Relaxed structures: Fm-3m Al(111) on Pnma BaBr2(001)

6 cells of Al(111) on 1 of BaBr2(001), with [1-21] along [010]; the film is strained by +1.4% and −2.3% in the plane and +0.6% along its normal. The learned potential PET-MAD placed the film on the substrate, for up to three pairs of terminations. DFT then relaxed up to 6 Å on each side of the interface, with the rest of the substrate held and the rest of the film rigid, and the same atoms of each slab alone.

The interface (36 Al, 8 Ba and 16 Br atoms), relaxed in r2SCAN+rVV10:
60
Lattice="4.9392 0 0 0 8.2412 0 0 0 46.08" pbc="T T F"
Br 3.7 8.108 6.777
Br 1.228 2.95 7.547
Ba 1.229 6.218 7.533
Br 3.701 5.208 9.235
Ba 3.692 2.001 9.514
Br 1.23 8 10.209
Br 1.235 3.889 11.758
Ba 3.704 6.171 12.273
Br 3.704 1.186 12.758
Br 1.235 7.056 14.143
Ba 1.235 2.07 14.628
Br 3.704 4.352 15.144
Br 3.704 0.231 16.72
Ba 1.235 6.19 17.235
Br 1.235 2.935 17.72
Br 3.704 5.306 19.105
Ba 3.704 2.051 19.59
Br 1.235 8.01 20.106
Br 1.226 3.877 21.632
Ba 3.69 6.202 22.207
Br 3.694 1.138 22.656
Br 1.22 7.021 24.225
Ba 1.223 2.045 24.419
Br 3.695 4.192 24.822
Al 3.705 4.548 27.529
Al 1.233 5.919 27.738
Al 3.712 7.273 27.746
Al 1.253 0.419 27.788
Al 3.724 1.789 27.765
Al 1.244 3.19 27.86
Al 2.918 0.432 30.137
Al 2.926 3.195 30.146
Al 2.909 5.92 30.13
Al 0.444 1.802 30.157
Al 0.437 4.571 30.152
Al 0.439 7.287 30.153
Al 4.586 0.435 32.458
Al 2.116 1.809 32.458
Al 4.586 3.183 32.458
Al 2.116 4.556 32.458
Al 4.586 5.93 32.458
Al 2.116 7.303 32.458
Al 1.293 0.435 34.769
Al 3.763 1.809 34.769
Al 1.293 3.183 34.769
Al 3.763 4.556 34.769
Al 1.293 5.93 34.769
Al 3.763 7.303 34.769
Al 2.918 0.431 37.072
Al 0.449 1.804 37.072
Al 2.918 3.178 37.072
Al 0.449 4.551 37.072
Al 2.918 5.925 37.072
Al 0.449 7.298 37.072
Al 4.55 0.424 39.398
Al 2.08 1.798 39.398
Al 4.55 3.171 39.398
Al 2.08 4.545 39.398
Al 4.55 5.918 39.398
Al 2.08 7.292 39.398

The slab of Pnma BaBr2(001) alone (8 Ba and 16 Br atoms), relaxed in r2SCAN+rVV10:
24
Lattice="4.9392 0 0 0 8.2412 0 0 0 32" pbc="T T F"
Br 3.7 8.108 6.84
Br 1.228 2.95 7.61
Ba 1.229 6.218 7.597
Br 3.701 5.208 9.299
Ba 3.692 2.001 9.577
Br 1.23 8 10.272
Br 1.235 3.889 11.821
Ba 3.704 6.171 12.336
Br 3.704 1.186 12.822
Br 1.235 7.056 14.207
Ba 1.235 2.07 14.692
Br 3.704 4.352 15.207
Br 3.704 0.231 16.783
Ba 1.235 6.19 17.299
Br 1.235 2.935 17.784
Br 3.704 5.306 19.169
Ba 3.704 2.051 19.654
Br 1.235 8.01 20.169
Br 1.23 3.888 21.72
Ba 3.697 6.127 22.418
Br 3.704 1.097 22.692
Ba 1.234 2.109 24.397
Br 1.229 7.085 24.379
Br 3.706 3.996 25.16

The strained slab of Fm-3m Al(111) alone (36 Al atoms), relaxed in r2SCAN+rVV10:
36
Lattice="4.9392 0 0 0 8.2412 0 0 0 25.6" pbc="T T F"
Al 1.204 0.463 6.948
Al 3.673 1.836 6.948
Al 1.204 3.21 6.948
Al 3.673 4.583 6.948
Al 1.204 5.957 6.948
Al 3.673 7.33 6.948
Al 2.857 0.465 9.336
Al 0.388 1.839 9.336
Al 2.857 3.212 9.336
Al 0.388 4.586 9.336
Al 2.857 5.959 9.336
Al 0.388 7.333 9.336
Al 4.52 0.466 11.645
Al 2.05 1.84 11.645
Al 4.52 3.213 11.645
Al 2.05 4.587 11.645
Al 4.52 5.96 11.645
Al 2.05 7.334 11.645
Al 1.227 0.466 13.956
Al 3.696 1.84 13.956
Al 1.227 3.213 13.956
Al 3.696 4.587 13.956
Al 1.227 5.96 13.956
Al 3.696 7.334 13.956
Al 2.852 0.461 16.259
Al 0.383 1.835 16.259
Al 2.852 3.209 16.259
Al 0.383 4.582 16.259
Al 2.852 5.956 16.259
Al 0.383 7.329 16.259
Al 4.484 0.455 18.585
Al 2.014 1.828 18.585
Al 4.484 3.202 18.585
Al 2.014 4.575 18.585
Al 4.484 5.949 18.585
Al 2.014 7.322 18.585
